Relaxed structures from a DFT study of CH2 adsorbed on Al/Co-terminated CoAl(110)

They can include metastable forms and reference structures, such as a clean host or a free molecule. Learned potentials proposed many of the starting structures, and made any amorphous part.

A slab (Al32CCo32H2), relaxed in rev-vdW-DF2 with the first 32 atoms held:
67
Lattice="9.8332 0 0 -3.2777 9.2708 0 0 0 22.5" pbc="T T F"
Al 0 0 6
Co 2.458 0 6
Al 4.917 0 6
Co 7.375 0 6
Co -0.819 2.318 6
Al 1.639 2.318 6
Co 4.097 2.318 6
Al 6.555 2.318 6
Al -1.639 4.635 6
Co 0.819 4.635 6
Al 3.278 4.635 6
Co 5.736 4.635 6
Co -2.458 6.953 6
Al 0 6.953 6
Co 2.458 6.953 6
Al 4.917 6.953 6
Co 0.819 1.159 8.007
Al 3.278 1.159 8.007
Co 5.736 1.159 8.007
Al 8.194 1.159 8.007
Al 0 3.477 8.007
Co 2.458 3.477 8.007
Al 4.917 3.477 8.007
Co 7.375 3.477 8.007
Co -0.819 5.794 8.007
Al 1.639 5.794 8.007
Co 4.097 5.794 8.007
Al 6.555 5.794 8.007
Al -1.639 8.112 8.007
Co 0.819 8.112 8.007
Al 3.278 8.112 8.007
Co 5.736 8.112 8.007
Al 0.002 -0.001 10.004
Al 4.919 0.002 9.99
Co 7.366 0.007 10.005
Al 1.632 2.322 10.019
Co 4.107 2.309 10.009
Al 6.558 2.321 10.024
Co 9.008 2.317 9.999
Co 0.813 4.64 9.996
Al 3.277 4.636 10.005
Co 5.737 4.63 9.999
Al 8.191 4.631 10.016
Co -2.452 6.949 9.995
Al -0.004 6.947 10.031
Al 4.923 6.949 10.017
Co 2.444 6.97 10.021
Co -0.797 9.264 10.023
Co 0.798 1.139 11.933
Co 2.463 3.506 11.932
Co -0.834 5.776 11.947
Co 4.084 5.773 11.933
Co 5.76 8.127 11.931
Co 5.667 1.059 12.011
Co 7.371 3.474 11.952
Co 0.859 8.17 12.037
Al 3.198 1.234 12.141
Al 8.178 1.154 12.142
Al 0.008 3.46 12.132
Al 4.915 3.464 12.139
Al 1.637 5.793 12.117
Al 6.535 5.798 12.132
Al -1.642 8.11 12.118
Al 3.373 8.069 12.129
C 4.891 0.061 13.368
H 0.981 8.307 13.639
H 5.056 0.365 14.415

A slab (Al32CCo32H2), relaxed in rev-vdW-DF2 with the first 32 atoms held:
67
Lattice="9.8332 0 0 -3.2777 9.2708 0 0 0 22.5" pbc="T T F"
Al 0 0 6
Co 2.458 0 6
Al 4.917 0 6
Co 7.375 0 6
Co -0.819 2.318 6
Al 1.639 2.318 6
Co 4.097 2.318 6
Al 6.555 2.318 6
Al -1.639 4.635 6
Co 0.819 4.635 6
Al 3.278 4.635 6
Co 5.736 4.635 6
Co -2.458 6.953 6
Al 0 6.953 6
Co 2.458 6.953 6
Al 4.917 6.953 6
Co 0.819 1.159 8.007
Al 3.278 1.159 8.007
Co 5.736 1.159 8.007
Al 8.194 1.159 8.007
Al 0 3.477 8.007
Co 2.458 3.477 8.007
Al 4.917 3.477 8.007
Co 7.375 3.477 8.007
Co -0.819 5.794 8.007
Al 1.639 5.794 8.007
Co 4.097 5.794 8.007
Al 6.555 5.794 8.007
Al -1.639 8.112 8.007
Co 0.819 8.112 8.007
Al 3.278 8.112 8.007
Co 5.736 8.112 8.007
Al 4.916 0.001 10.023
Co 7.369 0.009 9.999
Al 1.651 2.309 10.018
Co 4.108 2.319 10.002
Al 6.561 2.328 10.034
Co 9.008 2.314 9.999
Al -1.631 4.63 10.02
Co 0.821 4.642 9.999
Al 3.281 4.636 10.004
Co 5.742 4.642 10.001
Al -0.008 6.945 10.035
Co 7.371 6.945 10.001
Co 2.448 6.955 9.999
Al 4.903 6.963 10.011
Al -3.278 9.268 10.004
Co -0.817 9.26 10.002
Co 0.83 1.109 11.935
Co 2.509 3.484 11.936
Co 4.083 5.778 11.925
Co 5.747 8.131 11.925
Co 5.75 1.163 11.95
Co 7.462 3.535 12.034
Co -0.846 5.693 12.035
Co 0.821 8.098 11.95
Al 3.282 1.156 12.132
Al 0.096 3.408 12.069
Al 6.495 5.837 12.102
Al 3.29 8.103 12.129
Al 8.202 1.171 12.153
Al 4.964 3.485 12.151
Al 1.63 5.783 12.153
Al -1.631 8.065 12.151
C 7.817 4.901 13.446
H 7.029 5.458 14.03
H -1.415 4.475 14.263

A slab (Al32CCo32H2), relaxed in rev-vdW-DF2 with the first 32 atoms held:
67
Lattice="9.8332 0 0 -3.2777 9.2708 0 0 0 22.5" pbc="T T F"
Al 0 0 6
Co 2.458 0 6
Al 4.917 0 6
Co 7.375 0 6
Co -0.819 2.318 6
Al 1.639 2.318 6
Co 4.097 2.318 6
Al 6.555 2.318 6
Al -1.639 4.635 6
Co 0.819 4.635 6
Al 3.278 4.635 6
Co 5.736 4.635 6
Co -2.458 6.953 6
Al 0 6.953 6
Co 2.458 6.953 6
Al 4.917 6.953 6
Co 0.819 1.159 8.007
Al 3.278 1.159 8.007
Co 5.736 1.159 8.007
Al 8.194 1.159 8.007
Al 0 3.477 8.007
Co 2.458 3.477 8.007
Al 4.917 3.477 8.007
Co 7.375 3.477 8.007
Co -0.819 5.794 8.007
Al 1.639 5.794 8.007
Co 4.097 5.794 8.007
Al 6.555 5.794 8.007
Al -1.639 8.112 8.007
Co 0.819 8.112 8.007
Al 3.278 8.112 8.007
Co 5.736 8.112 8.007
Al 0.001 -0.001 10.005
Al 4.918 0.003 9.989
Co 7.365 0.007 10.007
Al 1.633 2.322 10.018
Co 4.107 2.311 10.007
Al 6.558 2.321 10.024
Co 9.008 2.317 9.999
Co 0.813 4.64 9.995
Al 3.277 4.636 10.005
Co 5.737 4.63 9.999
Al 8.191 4.631 10.016
Co -2.452 6.948 9.996
Al -0.004 6.947 10.031
Al 4.923 6.948 10.018
Co 2.443 6.971 10.022
Co -0.798 9.263 10.022
Co 0.801 1.139 11.933
Co 2.464 3.505 11.932
Co -0.833 5.775 11.947
Co 4.085 5.77 11.933
Co 5.761 8.127 11.932
Co 5.666 1.06 12.011
Co 7.372 3.473 11.952
Co 0.86 8.169 12.037
Al 3.203 1.234 12.135
Al 8.181 1.153 12.141
Al 0.009 3.459 12.132
Al 4.916 3.462 12.141
Al 1.637 5.791 12.117
Al 6.536 5.797 12.132
Al -1.641 8.11 12.117
Al 3.373 8.066 12.134
C 4.937 0.026 13.369
H 0.963 8.312 13.638
H 5.134 0.305 14.417
